Relaxed structures from a DFT study of SiF adsorbed on Si-terminated C54-TiSi2(111)

They can include metastable forms and reference structures, such as a clean host or a free molecule. Learned potentials proposed many of the starting structures, and made any amorphous part.

A slab (FSi49Ti24), relaxed in rev-vdW-DF2 with the first 30 atoms held:
74
Lattice="11.8869 0 0 -3.2621 11.4608 0 0 0 22.5" pbc="T T F"
Si 0.07 2.651 6
Si 6.014 2.651 6
Si 2.945 6.471 6
Si 8.889 6.471 6
Si -0.123 10.292 6
Si 5.82 10.292 6
Si 3.042 1.896 6.934
Si 8.986 1.896 6.934
Si -0.026 5.716 6.934
Si 5.917 5.716 6.934
Si 2.849 9.536 6.934
Si 8.792 9.536 6.934
Ti 5.072 0.384 7.256
Ti 11.016 0.384 7.256
Ti 2.004 4.204 7.256
Ti 7.947 4.204 7.256
Ti -1.065 8.024 7.256
Ti 4.879 8.024 7.256
Ti -0.968 3.448 8.19
Ti 4.975 3.448 8.19
Ti 1.907 7.269 8.19
Ti 7.85 7.269 8.19
Ti -1.162 11.089 8.19
Ti 4.782 11.089 8.19
Si 1.062 1.936 8.512
Si 7.005 1.936 8.512
Si 3.937 5.757 8.512
Si 9.88 5.757 8.512
Si 0.868 9.577 8.512
Si 6.812 9.577 8.512
Si 9.973 1.208 9.444
Si 0.914 5.03 9.45
Si 3.992 1.213 9.462
Si 6.87 5.032 9.466
Si -2.138 8.839 9.458
Si 3.795 8.849 9.455
Si 8.866 3.428 9.729
Si 2.906 3.463 9.714
Si -0.15 7.274 9.736
Si 5.798 7.277 9.733
Si 2.712 11.105 9.714
Si 8.684 11.083 9.734
Si -0.042 2.698 10.545
Si 2.793 6.526 10.54
Si 8.748 6.486 10.539
Si -0.263 10.344 10.549
Si 5.727 10.331 10.534
Si 5.915 2.721 10.643
Ti 7.976 1.167 11.082
Ti -1.074 4.991 11.136
Ti 4.827 5.032 11.078
Ti 1.785 8.831 11.131
Ti 7.754 8.819 11.129
Ti 2 1.195 11.162
Ti 4.959 0.416 11.926
Ti 10.891 0.439 11.889
Ti 7.811 4.232 11.892
Ti 1.843 4.26 11.883
Ti -1.224 8.079 11.898
Ti 4.751 8.084 11.892
Si 3.975 2.8 12.183
Si 3.665 10.359 12.164
Si 9.752 2.707 12.293
Si 0.731 6.566 12.259
Si 6.656 6.553 12.313
Si -2.306 10.391 12.268
Si 0.202 2.602 12.904
Si 9.01 6.426 12.898
Si 3.06 6.47 12.9
Si 0.022 10.235 12.914
Si 5.986 10.236 12.9
Si 6.597 2.104 13.038
Si 5.666 4.249 13.362
F 5.384 4.688 14.895

A slab (FSi49Ti24), relaxed in rev-vdW-DF2 with the first 30 atoms held:
74
Lattice="11.8869 0 0 -3.2621 11.4608 0 0 0 22.5" pbc="T T F"
Si 0.07 2.651 6
Si 6.014 2.651 6
Si 2.945 6.471 6
Si 8.889 6.471 6
Si -0.123 10.292 6
Si 5.82 10.292 6
Si 3.042 1.896 6.934
Si 8.986 1.896 6.934
Si -0.026 5.716 6.934
Si 5.917 5.716 6.934
Si 2.849 9.536 6.934
Si 8.792 9.536 6.934
Ti 5.072 0.384 7.256
Ti 11.016 0.384 7.256
Ti 2.004 4.204 7.256
Ti 7.947 4.204 7.256
Ti -1.065 8.024 7.256
Ti 4.879 8.024 7.256
Ti -0.968 3.448 8.19
Ti 4.975 3.448 8.19
Ti 1.907 7.269 8.19
Ti 7.85 7.269 8.19
Ti -1.162 11.089 8.19
Ti 4.782 11.089 8.19
Si 1.062 1.936 8.512
Si 7.005 1.936 8.512
Si 3.937 5.757 8.512
Si 9.88 5.757 8.512
Si 0.868 9.577 8.512
Si 6.812 9.577 8.512
Si 3.999 1.205 9.461
Si 9.937 1.206 9.458
Si 0.928 5.034 9.454
Si 6.874 5.021 9.465
Si -2.147 8.844 9.459
Si 3.824 8.846 9.454
Si 8.862 3.452 9.732
Si -0.149 7.282 9.726
Si 5.805 7.264 9.737
Si 2.74 11.079 9.741
Si 8.669 11.092 9.726
Si 2.919 3.446 9.75
Si 5.868 2.664 10.513
Si 2.834 6.515 10.537
Si 8.755 6.529 10.542
Si 5.712 10.342 10.539
Si -0.062 2.72 10.553
Si -0.236 10.349 10.604
Ti 1.96 1.185 11.016
Ti 7.938 1.174 11.146
Ti -1.086 5.021 11.122
Ti 4.87 4.997 11.138
Ti 1.81 8.818 11.108
Ti 7.757 8.846 11.16
Ti 4.906 0.404 11.905
Ti 10.892 0.429 11.892
Ti 1.857 4.278 11.898
Ti 7.804 4.258 11.902
Ti -1.19 8.09 11.898
Ti 4.748 8.08 11.892
Si 9.779 2.741 12.23
Si 0.756 6.568 12.223
Si 6.702 6.574 12.264
Si 3.604 10.354 12.276
Si -2.083 10.459 12.263
Si 3.674 2.668 12.475
Si 6.085 2.627 12.845
Si 0.253 2.583 12.918
Si 3.082 6.44 12.902
Si 9.037 6.428 12.902
Si 5.941 10.252 12.898
Si 0.412 9.841 13.204
Si 2.77 0.594 13.558
F 0.875 9.304 14.677

A slab (FSi49Ti24), relaxed in rev-vdW-DF2 with the first 30 atoms held:
74
Lattice="11.8869 0 0 -3.2621 11.4608 0 0 0 22.5" pbc="T T F"
Si 0.07 2.651 6
Si 6.014 2.651 6
Si 2.945 6.471 6
Si 8.889 6.471 6
Si -0.123 10.292 6
Si 5.82 10.292 6
Si 3.042 1.896 6.934
Si 8.986 1.896 6.934
Si -0.026 5.716 6.934
Si 5.917 5.716 6.934
Si 2.849 9.536 6.934
Si 8.792 9.536 6.934
Ti 5.072 0.384 7.256
Ti 11.016 0.384 7.256
Ti 2.004 4.204 7.256
Ti 7.947 4.204 7.256
Ti -1.065 8.024 7.256
Ti 4.879 8.024 7.256
Ti -0.968 3.448 8.19
Ti 4.975 3.448 8.19
Ti 1.907 7.269 8.19
Ti 7.85 7.269 8.19
Ti -1.162 11.089 8.19
Ti 4.782 11.089 8.19
Si 1.062 1.936 8.512
Si 7.005 1.936 8.512
Si 3.937 5.757 8.512
Si 9.88 5.757 8.512
Si 0.868 9.577 8.512
Si 6.812 9.577 8.512
Si -2.121 8.841 9.446
Si 3.803 8.843 9.448
Si 3.996 1.219 9.455
Si 9.948 1.199 9.451
Si 0.925 5.019 9.454
Si 6.871 5.023 9.454
Si 8.869 3.443 9.73
Si 2.924 3.457 9.713
Si -0.158 7.246 9.718
Si 5.797 7.269 9.722
Si 2.717 11.095 9.726
Si 8.679 11.081 9.733
Si -0.056 2.69 10.526
Si 2.816 6.505 10.535
Si 8.772 6.488 10.535
Si -0.253 10.351 10.538
Si 5.887 2.721 10.633
Si 5.759 10.307 10.729
Ti 7.935 1.187 11.045
Ti 1.994 1.189 11.137
Ti -1.069 4.988 11.126
Ti 4.852 5.029 11.083
Ti 1.759 8.786 11.053
Ti 7.8 8.781 11.093
Ti 4.953 0.432 11.94
Ti 10.883 0.424 11.905
Ti 1.897 4.24 11.89
Ti 7.802 4.246 11.898
Ti -1.186 8.062 11.892
Ti 4.759 8.072 11.891
Si 3.946 2.768 12.242
Si 0.772 6.542 12.247
Si 3.575 10.286 12.174
Si 9.727 2.721 12.29
Si 6.71 6.571 12.256
Si -2.313 10.36 12.276
Si 0.189 2.608 12.874
Si 3.11 6.433 12.896
Si 9.038 6.409 12.891
Si 0.031 10.21 12.897
Si 6.317 2.507 13.079
Si 5.626 11.142 13.255
Si 6.729 0.358 13.979
F 3.015 11.401 15.483

A slab (FSi49Ti24), relaxed in rev-vdW-DF2 with the first 30 atoms held:
74
Lattice="11.8869 0 0 -3.2621 11.4608 0 0 0 22.5" pbc="T T F"
Si 0.07 2.651 6
Si 6.014 2.651 6
Si 2.945 6.471 6
Si 8.889 6.471 6
Si -0.123 10.292 6
Si 5.82 10.292 6
Si 3.042 1.896 6.934
Si 8.986 1.896 6.934
Si -0.026 5.716 6.934
Si 5.917 5.716 6.934
Si 2.849 9.536 6.934
Si 8.792 9.536 6.934
Ti 5.072 0.384 7.256
Ti 11.016 0.384 7.256
Ti 2.004 4.204 7.256
Ti 7.947 4.204 7.256
Ti -1.065 8.024 7.256
Ti 4.879 8.024 7.256
Ti -0.968 3.448 8.19
Ti 4.975 3.448 8.19
Ti 1.907 7.269 8.19
Ti 7.85 7.269 8.19
Ti -1.162 11.089 8.19
Ti 4.782 11.089 8.19
Si 1.062 1.936 8.512
Si 7.005 1.936 8.512
Si 3.937 5.757 8.512
Si 9.88 5.757 8.512
Si 0.868 9.577 8.512
Si 6.812 9.577 8.512
Si 4.03 1.208 9.444
Si 6.858 5.03 9.45
Si 9.936 1.213 9.462
Si 0.927 5.032 9.466
Si -2.148 8.849 9.455
Si 3.806 8.839 9.458
Si 2.922 3.428 9.729
Si 8.849 3.463 9.714
Si -0.146 7.277 9.733
Si 5.794 7.274 9.735
Si 2.741 11.084 9.734
Si 8.656 11.105 9.714
Si 5.901 2.698 10.545
Si 2.805 6.486 10.539
Si 8.736 6.526 10.539
Si -0.216 10.33 10.534
Si 5.681 10.344 10.55
Si -0.029 2.721 10.643
Ti 2.032 1.167 11.081
Ti -1.117 5.031 11.077
Ti 4.87 4.991 11.135
Ti 1.811 8.82 11.128
Ti 7.728 8.831 11.13
Ti 7.943 1.195 11.162
Ti 4.947 0.439 11.888
Ti 10.902 0.415 11.926
Ti 1.868 4.233 11.892
Ti 7.787 4.261 11.883
Ti -1.192 8.084 11.892
Ti 4.719 8.079 11.897
Si 9.918 2.8 12.183
Si -2.279 10.359 12.164
Si 3.808 2.707 12.294
Si 0.713 6.553 12.312
Si 6.673 6.566 12.259
Si 3.638 10.39 12.268
Si 6.146 2.602 12.904
Si 3.068 6.425 12.898
Si 9.002 6.472 12.899
Si 0.043 10.235 12.9
Si 5.965 10.233 12.914
Si 0.653 2.103 13.037
Si -0.277 4.248 13.361
F -0.56 4.687 14.894

A slab (FSi49Ti24), relaxed in rev-vdW-DF2 with the first 30 atoms held:
74
Lattice="11.8869 0 0 -3.2621 11.4608 0 0 0 22.5" pbc="T T F"
Si 0.07 2.651 6
Si 6.014 2.651 6
Si 2.945 6.471 6
Si 8.889 6.471 6
Si -0.123 10.292 6
Si 5.82 10.292 6
Si 3.042 1.896 6.934
Si 8.986 1.896 6.934
Si -0.026 5.716 6.934
Si 5.917 5.716 6.934
Si 2.849 9.536 6.934
Si 8.792 9.536 6.934
Ti 5.072 0.384 7.256
Ti 11.016 0.384 7.256
Ti 2.004 4.204 7.256
Ti 7.947 4.204 7.256
Ti -1.065 8.024 7.256
Ti 4.879 8.024 7.256
Ti -0.968 3.448 8.19
Ti 4.975 3.448 8.19
Ti 1.907 7.269 8.19
Ti 7.85 7.269 8.19
Ti -1.162 11.089 8.19
Ti 4.782 11.089 8.19
Si 1.062 1.936 8.512
Si 7.005 1.936 8.512
Si 3.937 5.757 8.512
Si 9.88 5.757 8.512
Si 0.868 9.577 8.512
Si 6.812 9.577 8.512
Si 9.926 1.21 9.45
Si 3.836 8.848 9.444
Si 3.995 1.21 9.468
Si 0.92 5.028 9.455
Si 6.874 5.019 9.457
Si -2.145 8.853 9.462
Si 2.923 3.456 9.734
Si 8.863 3.454 9.736
Si -0.163 7.284 9.714
Si 5.809 7.263 9.735
Si 2.73 11.068 9.729
Si 8.655 11.102 9.714
Si -0.082 2.706 10.539
Si 5.875 2.664 10.537
Si 2.852 6.509 10.534
Si 8.749 6.523 10.549
Si 5.708 10.338 10.545
Si -0.223 10.362 10.641
Ti 1.951 1.211 11.076
Ti 7.939 1.169 11.136
Ti -1.091 5.011 11.131
Ti 4.88 4.997 11.127
Ti 1.838 8.806 11.081
Ti 7.75 8.835 11.163
Ti 4.936 0.413 11.892
Ti 10.854 0.44 11.882
Ti 1.874 4.264 11.892
Ti 7.787 4.259 11.896
Ti -1.18 8.057 11.926
Ti 4.753 8.08 11.888
Si 0.789 6.539 12.168
Si -2.162 10.44 12.183
Si 3.777 2.732 12.316
Si 9.74 2.746 12.26
Si 6.704 6.569 12.268
Si 3.612 10.347 12.294
Si 6.134 2.607 12.895
Si 0.18 2.653 12.9
Si 3.111 6.415 12.9
Si 9.032 6.415 12.913
Si 5.95 10.243 12.904
Si 0.46 9.741 13.036
Si 2.794 0.426 13.362
F 2.514 0.869 14.894
